Relaxed structures: Pm-3m PrHg(100) on Im-3m Fe(100)

5 cells of PrHg(100) on 9 of Fe(100), with [02-1] along [001]; the film is strained by +0.1% and +0.1% in the plane and −0.2% along its normal. The learned potential PET-MAD placed the film on the substrate, for up to three pairs of terminations. DFT then relaxed up to 6 Å on each side of the interface, with the rest of the substrate held and the rest of the film rigid, and the same atoms of each slab alone.

The interface (81 Fe, 20 Hg and 20 Pr atoms), relaxed in r2SCAN+rVV10:
121
Lattice="8.5649 0 0 0 8.5649 0 0 0 40.32" pbc="T T F"
Fe 0 0 6.558
Fe 2.855 0 6.558
Fe 5.71 0 6.558
Fe 0 2.855 6.558
Fe 2.855 2.855 6.558
Fe 5.71 2.855 6.558
Fe 0 5.71 6.558
Fe 2.855 5.71 6.558
Fe 5.71 5.71 6.558
Fe 1.427 1.427 7.985
Fe 4.282 1.427 7.985
Fe 7.137 1.427 7.985
Fe 1.427 4.282 7.985
Fe 4.282 4.282 7.985
Fe 7.137 4.282 7.985
Fe 1.427 7.137 7.985
Fe 4.282 7.137 7.985
Fe 7.137 7.137 7.985
Fe 0 0 9.413
Fe 2.855 0 9.413
Fe 5.71 0 9.413
Fe 0 2.855 9.413
Fe 2.855 2.855 9.413
Fe 5.71 2.855 9.413
Fe 0 5.71 9.413
Fe 2.855 5.71 9.413
Fe 5.71 5.71 9.413
Fe 1.427 1.427 10.84
Fe 4.282 1.427 10.84
Fe 7.137 1.427 10.84
Fe 1.427 4.282 10.84
Fe 4.282 4.282 10.84
Fe 7.137 4.282 10.84
Fe 1.427 7.137 10.84
Fe 4.282 7.137 10.84
Fe 7.137 7.137 10.84
Fe 0 0 12.268
Fe 2.855 0 12.268
Fe 5.71 0 12.268
Fe 0 2.855 12.268
Fe 2.855 2.855 12.268
Fe 5.71 2.855 12.268
Fe 0 5.71 12.268
Fe 2.855 5.71 12.268
Fe 5.71 5.71 12.268
Fe 1.448 1.419 13.692
Fe 4.287 1.405 13.706
Fe 7.116 1.423 13.704
Fe 1.429 4.282 13.679
Fe 4.292 4.301 13.693
Fe 7.128 4.262 13.691
Fe 1.409 7.148 13.691
Fe 4.304 7.141 13.703
Fe 7.134 7.158 13.702
Fe 8.548 0.047 15.136
Fe 0.011 2.812 15.092
Fe 5.661 2.836 15.137
Fe 2.899 2.867 15.095
Fe 5.756 5.725 15.136
Fe 8.522 5.7 15.09
Fe 2.845 5.754 15.094
Fe 2.873 8.521 15.139
Fe 5.709 8.564 15.191
Fe 1.428 4.286 16.43
Fe 1.568 1.445 16.53
Fe 7.153 4.139 16.527
Fe 4.269 4.421 16.533
Fe 1.289 7.124 16.533
Fe 7.073 1.485 16.644
Fe 4.338 7.08 16.639
Fe 7.199 7.193 16.635
Fe 4.229 1.366 16.653
Fe 0.105 0.32 17.906
Fe 5.395 2.973 17.908
Fe 6.025 5.611 17.893
Fe 2.742 8.254 17.901
Fe 0.265 2.843 17.984
Fe 2.863 3.125 17.992
Fe 8.558 5.442 17.989
Fe 2.594 5.725 17.994
Fe 5.753 8.518 18.127
Pr 3.205 1.088 20.123
Pr 6.823 2.525 20.125
Pr 4.633 5.993 20.133
Pr 8.299 7.457 20.129
Pr 1.44 4.262 20.475
Hg 5.741 8.538 21.971
Hg 0.593 1.507 22.172
Hg 4.208 3.404 22.177
Hg 7.258 5.135 22.169
Hg 2.322 7.024 22.173
Pr 3.205 0.896 24.006
Pr 6.651 2.518 24.003
Pr 1.455 4.268 23.992
Pr 4.826 6.015 24.011
Pr 8.272 7.637 24.009
Hg 0.6 1.698 25.876
Hg 4.025 3.41 25.876
Hg 7.451 5.123 25.876
Hg 2.312 6.836 25.876
Hg 5.738 8.549 25.876
Pr 3.169 0.841 27.784
Pr 6.595 2.554 27.784
Pr 1.456 4.267 27.784
Pr 4.882 5.98 27.784
Pr 8.308 7.693 27.784
Hg 0.605 1.701 29.785
Hg 4.031 3.414 29.785
Hg 7.457 5.127 29.785
Hg 2.318 6.84 29.785
Hg 5.744 8.553 29.785
Pr 3.172 0.832 31.76
Pr 6.598 2.545 31.76
Pr 1.459 4.258 31.76
Pr 4.885 5.971 31.76
Pr 8.311 7.684 31.76
Hg 0.602 1.688 33.567
Hg 4.027 3.401 33.567
Hg 7.454 5.114 33.567
Hg 2.315 6.827 33.567
Hg 5.74 8.54 33.567

The strained slab of Pm-3m PrHg(100) alone (20 Hg and 20 Pr atoms), relaxed in r2SCAN+rVV10:
40
Lattice="8.5649 0 0 0 8.5649 0 0 0 26.88" pbc="T T F"
Pr 3.187 0.867 7.038
Pr 6.613 2.58 7.038
Pr 1.474 4.293 7.038
Pr 4.9 6.006 7.038
Pr 8.326 7.719 7.038
Hg 5.756 0.011 8.657
Hg 0.617 1.724 8.657
Hg 4.043 3.438 8.657
Hg 7.469 5.151 8.657
Hg 2.33 6.863 8.657
Pr 3.185 0.869 10.642
Pr 6.611 2.582 10.642
Pr 1.472 4.295 10.642
Pr 4.898 6.008 10.642
Pr 8.324 7.721 10.642
Hg 5.754 0.013 12.507
Hg 0.615 1.726 12.507
Hg 4.041 3.439 12.507
Hg 7.467 5.152 12.507
Hg 2.328 6.865 12.507
Pr 3.184 0.87 14.415
Pr 6.61 2.583 14.415
Pr 1.472 4.296 14.415
Pr 4.897 6.009 14.415
Pr 8.323 7.722 14.415
Hg 5.76 0.016 16.417
Hg 0.621 1.73 16.417
Hg 4.047 3.442 16.417
Hg 7.473 5.155 16.417
Hg 2.334 6.868 16.417
Pr 3.188 0.86 18.391
Pr 6.614 2.573 18.391
Pr 1.475 4.286 18.391
Pr 4.901 5.999 18.391
Pr 8.327 7.712 18.391
Hg 5.756 0.004 20.198
Hg 0.617 1.717 20.198
Hg 4.043 3.43 20.198
Hg 7.469 5.143 20.198
Hg 2.33 6.856 20.198

The strained slab of Pm-3m PrHg(100) alone (20 Hg and 20 Pr atoms), relaxed in r2SCAN+rVV10:
40
Lattice="8.5649 0 0 0 8.5649 0 0 0 26.88" pbc="T T F"
Hg 0.309 0.853 6.845
Hg 3.73 2.562 6.845
Hg 7.158 4.278 6.842
Hg 2.02 5.993 6.845
Hg 5.441 7.704 6.844
Pr 6.301 1.708 8.618
Pr 1.16 3.422 8.62
Pr 4.591 5.133 8.619
Pr 8.014 6.846 8.618
Pr 2.875 8.559 8.623
Hg 0.303 0.857 10.554
Hg 3.73 2.571 10.555
Hg 7.157 4.282 10.554
Hg 2.02 5.992 10.555
Hg 5.446 7.707 10.554
Pr 2.874 0 12.479
Pr 6.3 1.713 12.479
Pr 1.161 3.425 12.479
Pr 4.587 5.138 12.479
Pr 8.013 6.851 12.479
Hg 0.304 0.856 14.387
Hg 3.73 2.569 14.387
Hg 7.156 4.282 14.387
Hg 2.017 5.995 14.387
Hg 5.443 7.708 14.387
Pr 6.3 1.71 16.322
Pr 1.161 3.423 16.322
Pr 4.587 5.136 16.322
Pr 8.013 6.849 16.322
Pr 2.874 8.562 16.322
Hg 0.309 0.852 18.438
Hg 3.735 2.565 18.438
Hg 7.161 4.278 18.438
Hg 2.022 5.991 18.438
Hg 5.448 7.704 18.438
Pr 6.304 1.702 20.205
Pr 1.165 3.415 20.205
Pr 4.591 5.128 20.205
Pr 8.017 6.841 20.205
Pr 2.878 8.554 20.205
